Relaxed surfaces of Sc2Se3 (Fddd)

Miller indices refer to the conventional cell with roughly a = 7.7 Å, b = 10.9 Å, c = 23.1 Å. A slab's termination, or an adsorbate's site, needn't be the most stable one. Unless it was free, the lattice is the bulk crystal's, which may come from another functional.

A (001) slab with O added as an adsorbate (OSc8Se12), relaxed in RPBE with the first 13 atoms held:
21
Lattice="6.7873 0 0 -2.2329 6.4095 0 0 0 24.6257" pbc="T T F"
Se 0.411 3.311 6.153
Se 3.027 6.304 6.153
Sc -1.675 4.807 6.578
Sc -0.558 1.602 8.02
Sc 1.719 4.807 8.022
Se 1.69 0.025 8.224
Se 3.981 3.18 8.224
Se 0.566 3.27 10
Se 2.872 6.344 10
Sc -1.675 4.807 10.216
Sc 1.719 4.807 11.909
Se 3.96 3.27 12.126
Se -0.522 6.344 12.126
Se 0.589 3.137 13.744
Sc 2.832 1.688 13.931
Se 2.779 6.369 13.955
Sc -1.646 4.768 14.138
Sc 1.308 4.929 15.608
O -0.599 5.231 15.662
Se 3.528 3.356 16.295
Se 2.448 1.176 16.468

A (001) slab with O added as an adsorbate (OSc8Se12), relaxed in RPBE with the first 13 atoms held:
21
Lattice="6.7873 0 0 -2.2329 6.4095 0 0 0 24.6257" pbc="T T F"
Se 0.411 3.311 6.153
Se 3.027 6.304 6.153
Sc -1.675 4.807 6.578
Sc -0.558 1.602 8.02
Sc 1.719 4.807 8.022
Se 1.69 0.025 8.224
Se 3.981 3.18 8.224
Se 0.566 3.27 10
Se 2.872 6.344 10
Sc -1.675 4.807 10.216
Sc 1.719 4.807 11.909
Se 3.96 3.27 12.126
Se -0.522 6.344 12.126
Se 5.059 0.02 13.947
Se 0.584 3.194 13.935
Sc 2.742 1.563 14.068
Sc -1.697 4.889 14.079
Sc 1.66 4.832 15.692
Se 4.066 3.106 15.983
Se -0.48 6.368 15.961
O 2.82 4.026 16.998

A (001) slab with O added as an adsorbate (OSc8Se12), relaxed in RPBE with the first 13 atoms held:
21
Lattice="6.7873 0 0 -2.2329 6.4095 0 0 0 24.6257" pbc="T T F"
Se 0.411 3.311 6.153
Se 3.027 6.304 6.153
Sc -1.675 4.807 6.578
Sc -0.558 1.602 8.02
Sc 1.719 4.807 8.022
Se 1.69 0.025 8.224
Se 3.981 3.18 8.224
Se 0.566 3.27 10
Se 2.872 6.344 10
Sc -1.675 4.807 10.216
Sc 1.719 4.807 11.909
Se 3.96 3.27 12.126
Se -0.522 6.344 12.126
Se 0.538 2.733 13.334
Se 2.662 6.339 13.978
Sc 2.829 1.582 14.189
Sc 4.919 4.833 14.257
O -0.245 3.665 14.815
Sc 1.27 4.72 15.537
Se 1.651 0.088 16.062
Se 3.454 3.382 16.061

A (001) slab with O added as an adsorbate (OSc8Se12), relaxed in RPBE with the first 13 atoms held:
21
Lattice="6.7873 0 0 -2.2329 6.4095 0 0 0 24.6257" pbc="T T F"
Se 0.411 3.311 6.153
Se 3.027 6.304 6.153
Sc -1.675 4.807 6.578
Sc -0.558 1.602 8.02
Sc 1.719 4.807 8.022
Se 1.69 0.025 8.224
Se 3.981 3.18 8.224
Se 0.566 3.27 10
Se 2.872 6.344 10
Sc -1.675 4.807 10.216
Sc 1.719 4.807 11.909
Se 3.96 3.27 12.126
Se -0.522 6.344 12.126
Se 5.088 0.134 13.8
Se 0.629 3.207 13.958
Sc 4.955 4.822 14.086
Sc 3.013 2.052 14.296
O 3.564 3.727 15.243
Sc 1.876 4.897 15.557
Se -0.65 5.282 16.634
Se 3.05 0.756 16.778

A (001) slab with CO added as an adsorbate (COSc8Se12), relaxed in RPBE with the first 13 atoms held:
22
Lattice="6.7873 0 0 -2.2329 6.4095 0 0 0 24.6257" pbc="T T F"
Se 0.411 3.311 6.153
Se 3.027 6.304 6.153
Sc -1.675 4.807 6.578
Sc -0.558 1.602 8.02
Sc 1.719 4.807 8.022
Se 1.69 0.025 8.224
Se 3.981 3.18 8.224
Se 0.566 3.27 10
Se 2.872 6.344 10
Sc -1.675 4.807 10.216
Sc 1.719 4.807 11.909
Se 3.96 3.27 12.126
Se -0.522 6.344 12.126
Se 5.081 0.018 13.921
Se 0.595 3.186 13.924
Sc 2.838 1.602 14.089
Sc -1.672 4.806 14.095
Sc 1.723 4.808 15.607
Se 3.845 3.282 15.957
Se -0.402 6.331 15.957
C 1.719 4.817 18.046
O 1.712 4.82 19.186

A (001) slab with CO added as an adsorbate (COSc8Se12), relaxed in RPBE with the first 13 atoms held:
22
Lattice="6.7873 0 0 -2.2329 6.4095 0 0 0 24.6257" pbc="T T F"
Se 0.411 3.311 6.153
Se 3.027 6.304 6.153
Sc -1.675 4.807 6.578
Sc -0.558 1.602 8.02
Sc 1.719 4.807 8.022
Se 1.69 0.025 8.224
Se 3.981 3.18 8.224
Se 0.566 3.27 10
Se 2.872 6.344 10
Sc -1.675 4.807 10.216
Sc 1.719 4.807 11.909
Se 3.96 3.27 12.126
Se -0.522 6.344 12.126
Se 5.071 0.007 13.929
Se 0.587 3.179 13.906
Sc 2.839 1.594 14.099
Sc 5.104 4.809 14.1
Sc 1.701 4.781 15.582
Se 3.821 3.302 15.96
Se -0.379 6.317 15.961
O 0.851 3.602 18.294
C 0.425 3.004 19.168
